Relaxed structures from a DFT study of a Si dangling bond (backed by two Si and one O) near the interface of La-doped HfO2/SiO2 on Si(001)

They can include metastable forms and reference structures, such as a clean host or a free molecule. Learned potentials proposed many of the starting structures, and made any amorphous part.

A periodic cell (H7Hf58La8O256Si244, charge -1), relaxed in HSE06:
573
Lattice="10.8885 10.8885 0 -10.8885 10.8885 0 -0.2157 0.2866 38.3443" pbc="T T T"
Si -3.542 12.407 0.163
Si 7.35 12.383 0.163
Si -4.467 6.602 0.346
Si -7.342 9.477 0.306
Si 3.594 9.45 0.313
Si -1.641 3.962 0.471
Si 4.308 4.372 0.495
Si 1.644 7.024 0.471
Si -0.952 10.045 0.532
Si 9.931 10.036 0.53
Si -1.677 14.899 0.492
Si 4.296 15.241 0.536
Si 1.626 17.914 0.47
Si 0.677 0.951 0.635
Si 0.679 11.852 0.643
Si 5.376 8.233 1.453
Si -5.581 8.325 1.537
Si -5.351 13.541 1.504
Si 5.529 13.511 1.512
Si -2.973 16.478 1.618
Si -2.872 5.508 1.712
Si -0.01 8.219 1.672
Si -0.029 19.095 1.677
Si -0.136 2.781 1.833
Si -8.387 10.933 1.79
Si 2.508 10.917 1.773
Si -2.652 10.989 1.812
Si 8.226 10.967 1.816
Si -0.159 13.683 1.827
Si 2.786 5.535 1.855
Si 2.756 16.413 1.861
Si 6.688 9.564 2.927
Si -6.845 12.318 2.929
Si 4.03 12.299 2.939
Si -1.446 6.881 2.991
Si -4.168 9.602 2.962
Si 6.728 14.943 3.04
Si -4.135 14.978 3.012
Si -1.488 17.736 2.955
Si 1.321 4.155 3.071
Si -6.818 6.979 3.109
Si 4.099 7.007 3.082
Si 1.301 15.03 3.084
Si -1.458 1.481 3.247
Si 1.264 9.539 3.177
Si 1.252 20.422 3.17
Si -1.454 12.379 3.259
Si 8.075 8.232 4.331
Si 5.365 10.936 4.336
Si -5.531 10.956 4.349
Si 2.697 2.77 4.376
Si -5.491 5.5 4.384
Si -0.083 5.523 4.385
Si 5.399 5.506 4.362
Si -2.808 8.237 4.356
Si 2.693 13.653 4.378
Si -0.104 16.419 4.371
Si 2.669 8.22 4.489
Si -0.074 10.945 4.495
Si 10.811 10.943 4.496
Si -2.855 13.719 4.518
Si 8.045 13.704 4.529
Si 2.658 19.119 4.498
Si 4.018 4.17 5.732
Si -4.124 6.854 5.749
Si 6.763 6.854 5.737
Si 4.009 15.047 5.743
Si 1.333 1.423 5.782
Si -1.427 4.185 5.792
Si 1.274 6.858 5.785
Si -6.858 9.619 5.78
Si -1.468 9.578 5.775
Si 4.03 9.615 5.776
Si 9.41 9.569 5.761
Si -4.208 12.302 5.787
Si 1.332 12.309 5.789
Si 6.673 12.29 5.784
Si -1.431 15.074 5.788
Si 1.264 17.738 5.779
Si -0.063 2.796 7.116
Si 2.645 5.49 7.116
Si -5.502 8.223 7.106
Si -0.085 8.235 7.13
Si 5.39 8.221 7.1
Si -2.82 10.94 7.122
Si 8.071 10.936 7.117
Si -5.549 13.692 7.128
Si -0.067 13.687 7.114
Si 5.342 13.686 7.131
Si 2.639 16.38 7.118
Si -0.088 19.126 7.123
Si -2.776 5.531 7.158
Si -8.213 10.956 7.159
Si 2.679 10.953 7.158
Si -2.779 16.423 7.152
Si 1.291 4.145 8.483
Si -1.423 6.894 8.51
Si 4.015 6.863 8.459
Si -4.158 9.585 8.485
Si 1.293 9.586 8.494
Si 6.729 9.584 8.48
Si -6.885 12.337 8.511
Si -1.446 12.312 8.459
Si 4.002 12.334 8.514
Si 9.442 12.308 8.457
Si -4.158 15.038 8.479
Si 1.288 15.032 8.484
Si 6.73 15.035 8.482
Si -1.423 17.782 8.505
Si 4.012 17.751 8.461
Si 1.29 20.474 8.491
Si -0.06 0.097 9.83
Si -0.051 5.522 9.835
Si 5.37 5.513 9.839
Si 2.659 8.203 9.846
Si 8.092 8.245 9.848
Si -5.495 10.975 9.834
Si -0.06 10.986 9.83
Si 5.395 10.973 9.834
Si -2.825 13.644 9.838
Si 8.065 13.641 9.838
Si -0.053 16.412 9.834
Si 5.369 16.401 9.84
Si 2.656 19.093 9.845
Si 2.617 2.784 9.86
Si -2.798 8.244 9.852
Si 2.617 13.672 9.86
Si -1.424 4.125 11.12
Si -6.857 9.608 11.148
Si 4.033 9.608 11.148
Si -1.424 15.015 11.119
Si 1.316 6.835 11.24
Si -4.151 6.872 11.202
Si -1.438 9.643 11.162
Si 9.45 9.642 11.162
Si -6.889 15.023 11.18
Si 3.999 15.022 11.18
Si 1.315 17.723 11.24
Si -4.149 17.761 11.199
Si 1.27 1.445 11.252
Si -4.189 12.318 11.271
Si 1.27 12.334 11.252
Si 6.699 12.317 11.271
Si -2.785 5.427 12.477
Si -5.502 8.284 12.526
Si -0.077 8.279 12.481
Si 5.388 8.284 12.525
Si -8.185 10.953 12.533
Si 2.705 10.952 12.532
Si -2.785 16.317 12.476
Si -0.077 19.168 12.481
Si -0.123 2.845 12.583
Si 2.676 5.418 12.609
Si -2.758 10.975 12.591
Si 8.131 10.975 12.591
Si -5.63 13.673 12.624
Si -0.123 13.734 12.583
Si 5.259 13.672 12.624
Si 2.675 16.307 12.608
Si -1.404 6.823 13.742
Si -1.403 17.711 13.742
Si -6.839 6.88 13.84
Si 4.05 6.88 13.84
Si -9.592 9.636 13.835
Si 1.297 9.636 13.835
Si -4.123 9.611 13.932
Si 6.766 9.611 13.932
Si -4.193 15.038 13.883
Si 6.696 15.037 13.883
Si -1.467 1.509 13.982
Si 1.301 4.055 14.043
Si -1.467 12.398 13.981
Si 1.301 14.944 14.043
Si -6.987 12.306 14.076
Si 3.901 12.305 14.076
Si 0.235 5.845 15.114
Si -2.957 7.911 15.077
Si 2.48 8.053 15.097
Si -10.577 11.354 15.072
Si 0.312 11.355 15.071
Si 0.235 16.733 15.114
Si -2.957 18.799 15.077
Si 2.48 18.942 15.098
Si -5.259 5.787 15.175
Si -5.259 16.675 15.175
Si -5.273 11.186 15.268
Si 5.616 11.185 15.268
Si -3.126 13.508 15.308
Si 7.763 13.507 15.309
Si -8.904 13.058 15.404
Si 1.985 13.058 15.404
O 1.353 6.959 15.545
O 1.353 17.848 15.546
O -4.099 6.874 15.634
O -4.099 17.763 15.634
O -4.197 12.335 15.744
O 6.692 12.334 15.744
O -2.031 8.37 16.349
O -2.031 19.258 16.349
H -0.094 10.858 16.402
H -5.862 16.108 16.408
H 5.027 16.108 16.408
H -0.094 21.746 16.403
O -7.716 8.591 16.476
O 3.172 8.59 16.476
O -0.396 5.425 16.553
O -5.841 10.471 16.626
O 5.048 10.47 16.625
O -0.394 16.313 16.554
O -2.683 3.418 16.668
O -2.682 14.308 16.667
O 2.03 2.344 17.075
O 2.03 13.233 17.075
Si -7.091 9.775 17.361
Si 3.797 9.775 17.36
O -8.234 10.834 17.692
O 2.656 10.835 17.691
Si -1.976 8.307 17.944
Si -1.975 19.195 17.944
Si -0.364 5.627 18.133
Si -0.364 16.515 18.134
Si -2.753 3.967 18.183
Si -2.753 14.855 18.183
Si -8.974 12.137 18.302
Si 1.915 12.138 18.302
O -3.647 5.31 18.36
O -1.44 9.73 18.434
O 9.449 9.729 18.434
O -3.647 16.198 18.36
O -1 7.1 18.539
O -3.445 7.973 18.514
O 7.443 7.973 18.513
O -1 17.988 18.539
O 0.371 0.808 18.604
O 0.372 11.696 18.604
O -1.27 4.409 18.689
O -1.271 15.297 18.689
O 1.11 5.597 18.787
O -6.569 9.156 18.765
O 4.32 9.157 18.765
O 1.11 16.485 18.789
O -5.687 6.705 19.089
O 5.202 6.705 19.088
O -3.384 13.692 19.084
O 7.506 13.693 19.086
Si -4.068 6.631 19.198
Si -4.069 17.519 19.198
Si -0.574 10.671 19.428
Si 10.315 10.671 19.428
Si -6.607 7.856 19.749
Si 4.282 7.855 19.748
O -8.322 12.574 19.711
O 2.567 12.575 19.711
O -5.181 11.892 19.895
O 5.707 11.892 19.894
O 2.813 7.217 20.015
O 2.813 18.105 20.016
O 3.213 4.659 20.134
Si 2.055 5.779 20.086
O 3.212 15.547 20.136
Si 2.055 16.667 20.088
O 0.33 9.568 20.249
O 0.331 20.457 20.249
Si -4.327 13.184 20.284
Si 6.562 13.184 20.285
O -1.522 11.456 20.434
O 9.366 11.455 20.434
O -3.598 6.668 20.743
O -5.287 14.475 20.679
O 5.602 14.475 20.681
O -3.599 17.556 20.743
O -8.005 9.876 20.87
O 2.883 9.876 20.87
O -5.773 8.475 21.017
O 5.115 8.475 21.017
Hf -6.134 10.604 21.066
Hf 4.755 10.604 21.065
O 0.588 3.107 21.269
O 0.589 13.996 21.268
Si -6.619 15.187 21.307
Si 4.27 15.187 21.309
O 1.065 5.673 21.393
O 1.065 16.561 21.395
La -0.944 7.422 21.5
Si -9.47 9.78 21.477
Si 1.419 9.78 21.477
La -0.944 18.31 21.5
O -1.385 5.021 21.595
O -3.427 13.003 21.622
O 7.461 13.002 21.623
O -1.385 15.909 21.593
O -2.403 9.181 21.669
O 8.485 9.18 21.668
Hf -8.763 12.844 21.662
Hf 2.126 12.844 21.662
Si 0.057 4.427 21.982
Si 0.057 15.315 21.982
O 4.906 5.573 22.066
Hf -2.519 11.18 22.116
Hf 8.369 11.18 22.116
O 4.907 16.461 22.067
O -9.806 11.189 22.223
O 1.083 11.19 22.223
Hf -4.1 8.311 22.334
Hf 6.788 8.31 22.334
O -4.552 10.409 22.332
O 6.336 10.409 22.33
O -6.968 11.808 22.349
O 3.922 11.809 22.348
La -3.561 4.634 22.446
O 1.09 8.547 22.421
O -7.418 14.292 22.374
O 3.471 14.291 22.376
La -3.561 15.523 22.444
O 1.09 19.436 22.421
O -3.069 6.809 23.16
O -3.069 17.697 23.16
O 0.034 4.174 23.566
O -1.262 11.464 23.554
O 9.626 11.463 23.554
O 0.029 15.06 23.565
O 2.648 6.813 23.695
O 2.649 17.703 23.695
O -0.672 7.455 23.767
O -5.595 8.127 23.83
O 5.293 8.126 23.83
O -0.673 18.342 23.766
Hf 4.487 6.362 23.921
O -8.929 12.868 23.918
O 1.961 12.868 23.917
Hf 4.488 17.252 23.921
O -5.095 13.365 24.11
O 5.795 13.368 24.109
Hf -6.897 12.617 24.236
Hf 3.994 12.619 24.235
O -3.334 9.113 24.348
O 7.554 9.113 24.346
O -4.721 5.099 24.423
Hf 1.162 7.875 24.44
O -4.723 15.985 24.421
Hf 1.161 18.764 24.439
Hf 0.468 0.808 24.532
Hf 0.469 11.698 24.533
Hf -2.242 7.484 24.985
O -9.546 9.923 24.954
O 1.343 9.924 24.953
O -6.718 10.782 25.035
O 4.172 10.783 25.034
Hf -2.243 18.373 24.985
Hf -5.018 9.706 25.301
Hf 5.87 9.706 25.301
Hf -0.166 4.306 25.53
O 0.792 6.058 25.454
Hf -0.167 15.194 25.529
O 0.793 16.944 25.451
O -1.886 5.491 25.584
O -1.887 16.379 25.584
O -0.491 2.16 25.741
O -0.491 13.048 25.741
Hf -4.874 14.521 25.766
Hf 6.016 14.523 25.767
O 4.177 5.891 25.862
O 4.178 16.779 25.863
O -6.668 13.566 26.191
O 4.221 13.568 26.19
O 2.233 7.948 26.298
O -1.067 8.484 26.266
O 2.233 18.836 26.296
O -1.067 19.371 26.265
O -3.161 13.856 26.412
O 7.729 13.86 26.413
O -6.082 8.653 26.595
O 4.805 8.654 26.595
Hf -8.117 9.881 26.581
Hf 2.772 9.882 26.58
O -4.223 10.878 26.677
O 6.666 10.878 26.677
O -8.954 11.77 26.716
O 1.934 11.771 26.713
O 1.522 4.029 26.806
Hf 2.317 5.957 26.791
O -3.468 7.389 26.821
O 1.521 14.916 26.804
Hf 2.316 16.846 26.789
O -3.47 18.277 26.819
O -4.568 5.029 27.326
O -4.568 15.917 27.324
Hf -5.493 6.845 27.366
Hf 5.395 6.844 27.366
Hf -1.708 1.982 27.452
O -1.002 4.096 27.542
Hf -2.587 5.447 27.545
Hf -1.709 12.87 27.451
O -1.004 14.984 27.542
Hf -2.588 16.336 27.546
O -1.201 10.913 27.769
O 9.688 10.913 27.769
Hf -7.67 12.854 27.847
Hf 3.218 12.855 27.844
Hf -1.88 8.791 28.028
O -6.812 10.874 27.973
O 4.076 10.876 27.971
Hf -1.879 19.679 28.028
O 3.792 5.956 28.299
O 3.791 16.848 28.3
O 1.091 6.145 28.42
O -9.16 9.565 28.44
O 1.727 9.568 28.439
O 1.087 17.034 28.414
Hf -4.73 11.221 28.562
Hf 6.158 11.22 28.561
O -1.656 6.807 28.696
O -1.66 17.695 28.696
O -0.127 2.141 28.808
Hf 0.69 4.062 28.808
O -0.127 13.03 28.807
Hf 0.689 14.951 28.804
O -3.275 12.671 28.953
O 7.614 12.671 28.95
O -3.473 9.596 29.056
O 7.416 9.595 29.057
O -5.846 12.995 29.076
O 5.042 12.996 29.074
O 2.522 3.373 29.151
Hf -10.536 11.059 29.189
Hf 0.353 11.061 29.189
O 2.522 14.264 29.15
O -5.111 7.215 29.313
O 5.777 7.214 29.311
O -2.866 4.65 29.433
O -2.869 15.537 29.434
O -0.534 9.16 29.51
O -0.533 20.046 29.509
O -8.613 11.807 29.593
O 2.277 11.808 29.591
Hf 1.147 7.743 29.72
Hf 1.151 18.626 29.724
O -7.679 8.009 29.848
O 3.204 8.006 29.845
Hf -7.638 10.034 29.993
Hf 3.248 10.032 29.994
Hf 6.701 14.179 30.147
O -5.628 10.195 30.17
O 5.258 10.193 30.166
Hf -4.189 14.177 30.15
Hf 4.128 6.165 30.251
Hf 4.128 17.055 30.251
O -5.792 15.308 30.529
O 5.1 15.31 30.525
O -0.049 4.632 30.658
Hf -4.42 8.611 30.659
Hf 6.466 8.61 30.659
O -0.048 15.52 30.654
Hf -1.796 5.888 30.816
O 2.177 16.655 30.849
Hf -1.799 16.774 30.819
O 2.186 5.747 30.859
O -2.773 7.614 30.91
O -2.778 18.496 30.913
O -0.166 7.139 31.034
O -0.17 18.027 31.032
O -0.102 0.533 31.182
O 1.499 9.257 31.207
O -0.095 11.423 31.183
La -7.311 13.245 31.17
La 3.58 13.242 31.164
O 1.498 20.144 31.207
O -4.793 12.897 31.663
O 6.101 12.896 31.658
O 1.177 2.893 31.756
O -3.026 4.264 31.841
Si 1.335 4.664 31.82
O -5.774 7.418 31.765
O 5.109 7.418 31.762
O 1.182 13.786 31.76
O -3.027 15.149 31.843
Si 1.336 15.56 31.812
O -7.543 10.9 31.874
O 3.346 10.901 31.873
La -1.115 8.943 32.02
La -1.121 19.826 32.021
Si 0.048 1.784 32.2
Si 0.052 12.676 32.201
O -1.442 2.348 32.32
O -1.442 13.233 32.311
O -3.621 9.575 32.485
O 7.265 9.576 32.477
O 2.928 4.278 32.589
O 2.941 15.184 32.56
O -1.625 6.55 32.939
O -1.62 17.431 32.94
Si -2.413 3.393 33.07
Hf -8.595 9.704 33.083
Hf 2.297 9.708 33.087
Si -2.409 14.277 33.069
O 0.642 5.221 33.159
O 0.651 16.113 33.155
Si -6.254 7.43 33.331
Si 4.63 7.429 33.331
Si -4.861 12.848 33.287
Si 6.026 12.847 33.281
O -7.776 7.942 33.367
O 3.107 7.941 33.367
O -6.069 13.914 33.627
O 4.815 13.914 33.613
O 0.525 1.313 33.695
O 0.523 12.208 33.699
Si 3.972 4.438 33.814
O 4.779 5.856 33.756
O -5.105 11.337 33.806
O 5.781 11.338 33.8
Si 3.973 15.328 33.797
O 4.786 16.745 33.76
Si -0.753 5.609 33.888
O 0.304 9.723 33.88
Si -4.396 9.852 33.892
Si 6.49 9.852 33.886
O -3.509 13.445 33.907
O 7.373 13.451 33.906
Si -0.745 16.493 33.889
O 0.301 20.607 33.879
O -1.59 4.241 34.144
O -5.372 8.554 34.107
O 5.509 8.561 34.096
O -1.575 15.119 34.138
O -7.831 10.663 34.639
O 3.053 10.671 34.642
Si -10.846 11.071 34.787
Si 0.048 11.075 34.791
O 3.285 4.431 35.242
O -3.491 9.886 35.244
O 7.403 9.889 35.229
O 3.267 15.315 35.214
O -0.387 6.19 35.341
O -1.463 11.402 35.266
O 9.423 11.406 35.262
O -0.375 17.068 35.341
Si -8.276 11.29 36.033
Si 2.619 11.285 36.047
O -8.16 12.904 36.035
O -9.894 10.99 36.088
O 0.997 10.994 36.093
O 2.74 12.902 36.054
O 0.961 4.085 36.329
Si -2.639 10.82 36.263
Si 8.25 10.811 36.257
Si 2.506 14.463 36.342
O 0.969 14.97 36.347
Si 2.5 3.574 36.351
Si 0.094 5.417 36.677
Si 0.094 16.302 36.685
O -3.628 11.873 37.041
O 7.261 11.866 37.038
O -7.424 10.634 37.256
O 3.473 10.629 37.261
O -1.839 9.969 37.391
O 9.064 9.974 37.382
O -1.195 4.97 37.521
O 0.936 6.499 37.5
H -4.052 7.412 37.451
O -1.181 15.861 37.539
O 0.953 17.39 37.491
H 0.808 1.787 37.66
H 0.801 12.678 37.662
O 3.179 14.818 37.742
O 3.126 3.891 37.779
O 5.064 5.737 38.124
O -2.872 3.117 38.216
O 2.408 8.48 38.243
O -2.861 14.014 38.217
O 5.095 16.642 38.224
O 2.412 19.363 38.249
Si 6.273 6.944 38.268
